Relaxed structures: P63/mmc Os(10-10) on P6222 CrSi2(10-10)

7 cells of Os(10-10) on 3 of CrSi2(10-10), with [0001] along [1-210]; the film is strained by +1.1% and −0.9% in the plane and +0.1% along its normal. The learned potential PET-MAD placed the film on the substrate, for up to three pairs of terminations. DFT then relaxed up to 6 Å on each side of the interface, with the rest of the substrate held and the rest of the film rigid, and the same atoms of each slab alone.

The interface (Cr54Os70Si108), relaxed in r2SCAN+rVV10:
232
Lattice="4.3608 0 0 0 18.9303 0 0 0 48" pbc="T T F"
Cr 1.11 0.028 7.075
Cr 1.11 6.338 7.075
Cr 1.11 12.648 7.075
Si 2.146 2.088 7.483
Si 2.146 8.398 7.483
Si 2.146 14.708 7.483
Si 3.314 0.008 8.022
Si 0.892 4.188 7.982
Si 3.314 6.318 8.022
Si 0.892 10.498 7.982
Si 3.314 12.628 8.022
Si 0.892 16.808 7.982
Cr 4.338 2.137 8.837
Cr 4.338 8.447 8.837
Cr 4.338 14.758 8.837
Si 1.125 6.266 9.38
Si 1.125 12.576 9.38
Si 1.125 18.887 9.38
Si 3.241 4.228 9.455
Si 3.241 10.538 9.455
Si 3.241 16.848 9.455
Si 2.171 2.101 9.995
Si 2.171 8.411 9.995
Si 2.171 14.722 9.995
Cr 3.277 -0.002 10.711
Cr 1.088 4.21 10.729
Cr 3.277 6.309 10.711
Cr 1.088 10.52 10.729
Cr 3.277 12.619 10.711
Cr 1.088 16.83 10.729
Si 4.356 2.105 11.306
Si 4.356 8.415 11.306
Si 4.356 14.725 11.306
Si 1.084 0.006 11.929
Si 1.084 6.316 11.929
Si 1.084 12.626 11.929
Si 3.279 4.206 11.952
Si 3.279 10.516 11.952
Si 3.279 16.826 11.952
Cr 2.18 2.103 12.579
Cr 2.18 8.414 12.579
Cr 2.18 14.724 12.579
Si 3.274 0 13.207
Si 1.087 4.207 13.207
Si 3.274 6.31 13.207
Si 1.087 10.517 13.207
Si 3.274 12.62 13.207
Si 1.087 16.827 13.207
Si 0 2.103 13.835
Si 0 8.414 13.835
Si 0 14.724 13.835
Cr 1.09 0 14.468
Cr 3.271 4.207 14.468
Cr 1.09 6.31 14.468
Cr 3.271 10.517 14.468
Cr 1.09 12.62 14.468
Cr 3.271 16.827 14.468
Si 2.18 2.103 15.101
Si 2.18 8.414 15.101
Si 2.18 14.724 15.101
Si 3.267 0 15.729
Si 1.093 4.207 15.729
Si 3.267 6.31 15.729
Si 1.093 10.517 15.729
Si 3.267 12.62 15.729
Si 1.093 16.827 15.729
Cr 0 2.103 16.356
Cr 0 8.414 16.356
Cr 0 14.724 16.356
Si 1.093 0 16.984
Si 3.267 4.207 16.984
Si 1.093 6.31 16.984
Si 3.267 10.517 16.984
Si 1.093 12.62 16.984
Si 3.267 16.827 16.984
Si 2.18 2.103 17.611
Si 2.18 8.414 17.611
Si 2.18 14.724 17.611
Cr 3.271 0 18.244
Cr 1.09 4.207 18.244
Cr 3.271 6.31 18.244
Cr 1.09 10.517 18.244
Cr 3.271 12.62 18.244
Cr 1.09 16.827 18.244
Si 0 2.103 18.877
Si 0 8.414 18.877
Si 0 14.724 18.877
Si 1.087 0 19.505
Si 3.274 4.207 19.505
Si 1.087 6.31 19.505
Si 3.274 10.517 19.505
Si 1.087 12.62 19.505
Si 3.274 16.827 19.505
Cr 2.18 2.103 20.133
Cr 2.18 8.414 20.133
Cr 2.18 14.724 20.133
Si 3.274 0 20.76
Si 1.087 4.207 20.76
Si 3.274 6.31 20.76
Si 1.087 10.517 20.76
Si 3.274 12.62 20.76
Si 1.087 16.827 20.76
Si 0 2.103 21.388
Si 0 8.414 21.388
Si 0 14.724 21.388
Cr 1.09 0 22.021
Cr 3.271 4.207 22.021
Cr 1.09 6.31 22.021
Cr 3.271 10.517 22.021
Cr 1.09 12.62 22.021
Cr 3.271 16.827 22.021
Si 2.18 2.103 22.654
Si 2.18 8.414 22.654
Si 2.18 14.724 22.654
Si 3.267 0 23.282
Si 1.093 4.207 23.282
Si 3.267 6.31 23.282
Si 1.093 10.517 23.282
Si 3.267 12.62 23.282
Si 1.093 16.827 23.282
Cr 4.358 2.118 23.894
Cr 0.001 8.413 23.926
Cr 0 14.742 23.88
Si 1.091 0.005 24.504
Si 1.097 12.638 24.485
Si 3.268 16.796 24.539
Si 3.26 4.195 24.569
Si 1.089 6.318 24.58
Si 3.274 10.501 24.557
Si 2.171 2.08 25.175
Si 2.18 8.427 25.222
Si 2.165 14.717 25.163
Cr 3.282 12.643 25.681
Cr 3.269 18.911 25.688
Cr 1.078 4.159 25.842
Cr 3.253 6.307 25.844
Cr 1.114 10.545 25.791
Cr 1.086 16.791 25.791
Si 4.34 1.988 26.56
Si 4.338 8.504 26.609
Si 4.309 14.72 26.557
Si 1.146 12.632 26.932
Si 1.15 18.846 26.971
Si 3.255 4.166 27.078
Si 1.037 6.322 27.118
Si 3.297 10.768 27.133
Si 3.254 17.032 27.113
Cr 2.201 8.462 27.732
Cr 2.154 14.675 27.716
Cr 2.15 1.914 27.797
Si 1.065 4.031 28.361
Si 3.193 6.278 28.384
Si 0.986 16.66 28.386
Si 1.077 10.475 28.458
Si 4.189 1.994 29.114
Si 2.449 12.768 29.098
Si 4.027 14.58 29.168
Si 2.571 18.894 29.16
Si 3.848 8.292 29.397
Cr 3.143 16.675 29.432
Cr 3.271 4.142 29.461
Cr 3.28 10.614 29.472
Os 0.985 6.176 29.647
Os 1.391 14.427 30.711
Os 1.176 1.002 30.776
Os 1.307 9.022 30.751
Os 1.23 11.611 30.85
Os 1.152 3.726 30.903
Os 1.131 17.159 30.855
Os 3.473 13.032 31.55
Os 3.338 2.337 31.593
Os 3.417 7.526 31.633
Os 3.364 18.509 31.578
Os 3.354 5.091 31.651
Os 3.464 15.765 31.675
Os 3.454 10.319 31.777
Os 1.266 13.07 33.116
Os 1.207 18.502 33.141
Os 1.196 2.278 33.161
Os 1.198 4.991 33.235
Os 1.234 7.648 33.18
Os 1.248 10.344 33.223
Os 1.254 15.772 33.168
Os 3.384 0.916 33.946
Os 3.385 3.615 33.945
Os 3.386 17.139 33.936
Os 3.398 6.329 34.042
Os 3.423 8.982 33.992
Os 3.413 11.733 33.962
Os 3.438 14.401 33.955
Os 1.215 0.904 35.545
Os 1.218 3.61 35.514
Os 1.23 9.002 35.529
Os 1.235 11.728 35.539
Os 1.231 14.418 35.539
Os 1.224 17.134 35.522
Os 1.224 6.313 35.584
Os 3.407 2.256 36.325
Os 3.407 4.96 36.325
Os 3.407 7.664 36.325
Os 3.407 10.369 36.325
Os 3.407 13.073 36.325
Os 3.407 15.777 36.325
Os 3.407 18.482 36.325
Os 1.226 2.253 37.926
Os 1.226 4.957 37.926
Os 1.226 7.661 37.926
Os 1.226 10.366 37.926
Os 1.226 13.07 37.926
Os 1.226 15.774 37.926
Os 1.226 18.479 37.926
Os 3.407 0.901 38.709
Os 3.407 3.605 38.709
Os 3.407 6.31 38.709
Os 3.407 9.014 38.709
Os 3.407 11.719 38.709
Os 3.407 14.423 38.709
Os 3.407 17.127 38.709
Os 1.228 0.904 40.272
Os 1.228 3.609 40.272
Os 1.228 6.313 40.272
Os 1.228 9.017 40.272
Os 1.228 11.722 40.272
Os 1.228 14.426 40.272
Os 1.228 17.13 40.272
Os 3.402 2.256 40.928
Os 3.402 4.96 40.928
Os 3.402 7.665 40.928
Os 3.402 10.369 40.928
Os 3.402 13.073 40.928
Os 3.402 15.778 40.928
Os 3.402 18.482 40.928

The strained slab of P63/mmc Os(10-10) alone (Os70), relaxed in r2SCAN+rVV10:
70
Lattice="4.3608 0 0 0 18.9303 0 0 0 23.04" pbc="T T F"
Os 1.157 0.758 6.518
Os 1.157 3.462 6.518
Os 1.157 6.166 6.518
Os 1.157 8.871 6.518
Os 1.157 11.575 6.518
Os 1.157 14.279 6.518
Os 1.157 16.984 6.518
Os 3.34 2.111 7.184
Os 3.34 4.815 7.184
Os 3.34 7.519 7.184
Os 3.34 10.224 7.184
Os 3.34 12.928 7.184
Os 3.34 15.632 7.184
Os 3.34 18.337 7.184
Os 1.16 2.111 8.766
Os 1.16 4.815 8.766
Os 1.16 7.52 8.766
Os 1.16 10.224 8.766
Os 1.16 12.928 8.766
Os 1.16 15.633 8.766
Os 1.16 18.337 8.766
Os 3.338 0.758 9.538
Os 3.338 3.463 9.538
Os 3.338 6.167 9.538
Os 3.338 8.871 9.538
Os 3.338 11.576 9.538
Os 3.338 14.28 9.538
Os 3.338 16.985 9.538
Os 1.158 0.758 11.133
Os 1.158 3.462 11.133
Os 1.158 6.166 11.133
Os 1.158 8.871 11.133
Os 1.158 11.575 11.133
Os 1.158 14.279 11.133
Os 1.158 16.984 11.133
Os 3.338 2.111 11.908
Os 3.338 4.815 11.908
Os 3.338 7.519 11.908
Os 3.338 10.224 11.908
Os 3.338 12.928 11.908
Os 3.338 15.632 11.908
Os 3.338 18.337 11.908
Os 1.158 2.108 13.509
Os 1.158 4.812 13.509
Os 1.158 7.516 13.509
Os 1.158 10.221 13.509
Os 1.158 12.925 13.509
Os 1.158 15.629 13.509
Os 1.158 18.334 13.509
Os 3.339 0.756 14.292
Os 3.339 3.46 14.292
Os 3.339 6.165 14.292
Os 3.339 8.869 14.292
Os 3.339 11.573 14.292
Os 3.339 14.278 14.292
Os 3.339 16.982 14.292
Os 1.159 0.759 15.855
Os 1.159 3.463 15.855
Os 1.159 6.168 15.855
Os 1.159 8.872 15.855
Os 1.159 11.576 15.855
Os 1.159 14.281 15.855
Os 1.159 16.985 15.855
Os 3.333 2.111 16.511
Os 3.333 4.815 16.511
Os 3.333 7.519 16.511
Os 3.333 10.224 16.511
Os 3.333 12.928 16.511
Os 3.333 15.632 16.511
Os 3.333 18.337 16.511
